Relaxed surfaces of SnS2 (Fd-3m)

Miller indices refer to the conventional cell with roughly a = 10.3 Å. A slab's termination, or an adsorbate's site, needn't be the most stable one. Unless it was free, the lattice is the bulk crystal's, which may come from another functional.

A (210) slab (40 S and 20 Sn atoms), relaxed in r2SCAN+rVV10:
60
Lattice="10.2251 0 0 -5.1125 11.432 0 0 0 26.8229" pbc="T T F"
S 1.362 8.573 6.883
S -2.747 9.443 7.949
Sn 7.599 3.43 8.141
S 2.779 9.42 8.118
S -0.023 3.449 8.233
Sn -0.39 9.377 8.304
S 4.942 0.212 9.05
S 2.457 5.818 9.129
S -2.431 5.754 9.323
S -0.009 0.039 9.367
Sn -2.573 11.372 9.524
Sn 0.105 5.64 9.563
Sn 2.619 8.023 10.246
S 0.008 8.071 10.387
Sn -0.06 2.283 10.536
S 7.622 2.328 10.509
S 5.163 8.012 10.516
S 2.481 2.281 10.554
S 2.528 10.273 11.61
S 5.071 4.574 11.682
Sn 7.616 4.591 11.673
Sn 5.052 10.277 11.692
S -0.034 4.548 11.771
S -2.607 10.293 11.759
S 2.513 6.888 12.686
S -0.069 1.139 12.829
S 5.038 1.152 12.847
S -2.609 6.849 12.848
Sn 5.048 6.865 12.805
Sn 2.478 1.182 12.934
Sn 2.478 9.107 13.889
Sn 5.048 3.424 14.018
S 7.616 3.44 13.975
S -0.069 9.149 13.994
S 5.038 9.137 13.976
S 2.513 3.4 14.137
Sn 5.052 0.012 15.131
S -0.034 5.74 15.052
S 5.071 5.715 15.141
Sn 7.616 5.698 15.15
S 2.505 11.427 15.064
S 2.528 0.015 15.213
S 5.163 2.277 16.307
S -2.603 7.96 16.314
Sn -0.06 8.006 16.287
S 2.481 8.008 16.269
S 0.008 2.218 16.435
Sn 2.619 2.266 16.577
Sn 0.105 4.649 17.26
Sn 2.539 10.349 17.299
S 7.794 4.535 17.5
S -0.009 10.25 17.456
S 2.457 4.47 17.693
S 4.942 10.077 17.773
Sn -0.39 0.912 18.519
S -0.023 6.839 18.59
S 2.779 0.869 18.705
Sn -2.626 6.859 18.682
S 7.478 0.845 18.874
S 1.362 1.715 19.94

A (111) slab (32 S and 16 Sn atoms), relaxed in r2SCAN+rVV10:
48
Lattice="7.2302 0 0 0 12.5231 0 0 0 26.0869" pbc="T T F"
Sn 1.722 5.418 6.921
S 5.209 10.127 8.32
S 4.144 11.976 8.291
S 5.407 3.168 8.422
S 1.745 3.274 8.391
S 3.547 6.365 8.515
S 7.144 6.372 8.545
S 1.795 9.456 8.623
S 0.34 0.17 8.682
Sn 5.609 1.051 9.863
Sn 3.566 4.204 9.894
Sn 7.178 4.236 9.963
Sn 0.021 10.646 9.987
Sn 1.73 7.35 10.051
Sn 3.539 10.436 10.269
S 3.622 2.042 11.255
S 1.76 5.227 11.445
S 7.201 2.195 11.494
S 5.323 5.222 11.455
S 7.147 8.478 11.478
S 5.42 11.558 11.523
S 3.53 8.321 11.592
S 1.771 11.517 11.672
Sn 5.298 3.118 12.911
Sn 1.682 9.406 13.117
S 5.387 1.007 14.356
S 7.145 4.203 14.436
S 1.805 0.966 14.506
S 3.585 10.329 14.534
S 3.532 4.046 14.551
S 1.708 7.302 14.573
S 5.375 7.297 14.583
S 0.007 10.482 14.773
Sn 7.155 2.088 15.759
Sn 3.636 1.878 16.041
Sn 5.345 5.174 15.977
Sn 3.563 8.288 16.066
Sn 7.181 8.32 16.135
Sn 1.994 11.473 16.165
S 3.955 12.354 17.347
S 5.41 3.068 17.405
S 3.529 6.152 17.483
S 7.162 6.159 17.513
S 5.36 9.249 17.637
S 1.792 9.356 17.607
S 0.529 0.547 17.737
S 1.594 2.396 17.708
Sn 5.337 7.106 19.107

A (100) slab (16 S and 8 Sn atoms), relaxed in r2SCAN+rVV10:
24
Lattice="7.2302 0 0 0 7.2302 0 0 0 21.9729" pbc="T T F"
S 0.068 0 6.79
S 3.547 0 6.79
S 0.089 3.615 7.073
S 3.526 3.615 7.073
Sn 1.808 1.67 7.246
Sn 1.808 5.56 7.246
S 1.808 1.812 9.746
S 5.423 1.808 9.698
Sn 3.631 3.615 9.67
Sn 7.214 3.615 9.67
S 1.808 5.418 9.746
S 5.423 5.422 9.698
S 3.62 0 12.227
S 7.226 0 12.227
Sn 5.423 1.824 12.303
S 0 3.615 12.275
S 3.615 3.615 12.275
Sn 5.423 5.406 12.303
Sn 0.137 0 14.726
Sn 3.478 0 14.726
S 5.423 1.719 14.899
S 5.423 5.512 14.899
S 1.808 1.74 15.183
S 1.808 5.491 15.183

A (311) slab (32 S and 16 Sn atoms), relaxed in r2SCAN+rVV10 with the first 16 atoms held:
48
Lattice="7.2302 0 0 -3.6151 11.99 0 0 0 26.6046" pbc="T T F"
S -1.808 10.345 11.75
S 0.017 4.355 11.779
S 3.598 4.355 11.779
S 1.808 10.334 11.772
Sn 1.808 5.995 12.539
S 5.423 1.645 13.328
S 1.808 1.656 13.306
S 0.017 7.635 13.299
S 3.598 7.635 13.299
Sn 0 3.27 14.08
Sn 3.615 3.27 14.08
Sn 1.808 9.265 14.08
S 1.808 4.895 14.833
S 5.423 4.884 14.855
S 0.017 10.895 14.862
S 3.598 10.895 14.862
S 5.423 0.773 6.805
S 1.808 0.651 7.08
Sn -1.808 8.074 7.805
Sn -0.131 2.125 7.983
Sn 3.746 2.125 7.983
S 5.423 3.903 8.292
S 1.808 3.758 8.559
S -0.01 9.797 8.625
S 3.625 9.797 8.625
Sn -1.808 11.411 9.392
S 0.005 1.062 10.234
S 3.61 1.062 10.234
S -1.808 7.084 10.214
S 1.808 7.082 10.197
Sn 1.808 2.738 10.969
Sn -0.002 8.723 10.96
Sn 3.617 8.723 10.96
Sn 5.423 0.524 15.657
S -1.808 8.218 16.283
S -0.028 2.166 16.439
S 3.643 2.166 16.439
S 1.808 8.295 16.621
Sn 5.423 3.862 17.131
Sn -0.084 9.94 17.257
Sn 3.699 9.94 17.257
S -1.808 11.572 17.845
S 1.808 11.475 18.06
S -0.043 5.194 18.218
S 3.658 5.194 18.218
Sn -1.808 6.832 18.309
S -0.739 8.739 19.643
S 4.354 8.739 19.643

A (111) slab (48 S and 24 Sn atoms), relaxed in r2SCAN+rVV10 with the first 26 atoms held:
72
Lattice="7.2302 0 0 0 12.5231 0 0 0 31.9904" pbc="T T F"
Sn 5.423 3.131 13.043
Sn 1.808 9.392 13.043
S 1.808 1.044 14.54
S 5.423 1.063 14.526
S 3.632 4.165 14.526
S 7.213 4.165 14.526
S 1.808 7.325 14.526
S 5.423 7.305 14.54
S 0.017 10.426 14.526
S 3.598 10.426 14.526
Sn 0 2.087 15.995
Sn 3.615 2.087 15.995
Sn 5.423 5.218 15.995
Sn 0 8.349 15.995
Sn 3.615 8.349 15.995
Sn 1.808 11.48 15.995
S 0.017 0.01 17.464
S 3.598 0.01 17.464
S 1.808 3.111 17.464
S 5.423 3.131 17.45
S 3.632 6.271 17.464
S 7.213 6.271 17.464
S 1.808 9.392 17.45
S 5.423 9.373 17.464
Sn 1.808 1.044 18.947
Sn 5.423 7.305 18.947
Sn 1.857 5.328 6.954
S 5.309 10.159 8.292
S 4.255 12.016 8.291
S 1.869 3.236 8.489
S 5.51 3.161 8.493
S 0.032 6.32 8.532
S 3.666 6.336 8.538
S 1.9 9.461 8.591
S 0.427 0.197 8.709
Sn 5.712 1.061 9.941
Sn 0.057 4.225 10.029
Sn 3.683 4.201 9.982
Sn 1.833 7.343 10.011
Sn 0.117 10.645 9.96
Sn 3.636 10.457 10.23
S 3.742 2.056 11.363
S 0.024 8.464 11.418
S 5.451 5.223 11.512
S 1.865 5.26 11.482
S 5.516 11.537 11.527
S 0.069 2.186 11.582
S 3.648 8.337 11.559
S 1.872 11.522 11.639
S 3.648 2.099 20.431
S 0.069 8.25 20.409
S 1.872 11.437 20.351
S 1.865 5.176 20.509
S 5.451 5.213 20.479
S 5.516 11.422 20.463
S 0.024 1.972 20.572
S 3.742 8.38 20.628
Sn 3.636 12.502 21.761
Sn 1.833 3.093 21.98
Sn 0.057 6.211 21.962
Sn 3.683 6.235 22.008
Sn 5.712 9.375 22.05
Sn 0.117 12.314 22.03
S 0.427 10.239 23.281
S 1.9 0.975 23.399
S 0.032 4.116 23.459
S 3.666 4.1 23.452
S 1.869 7.2 23.501
S 5.51 7.275 23.497
S 5.309 0.277 23.699
S 4.255 10.943 23.699
Sn 1.857 5.108 25.036
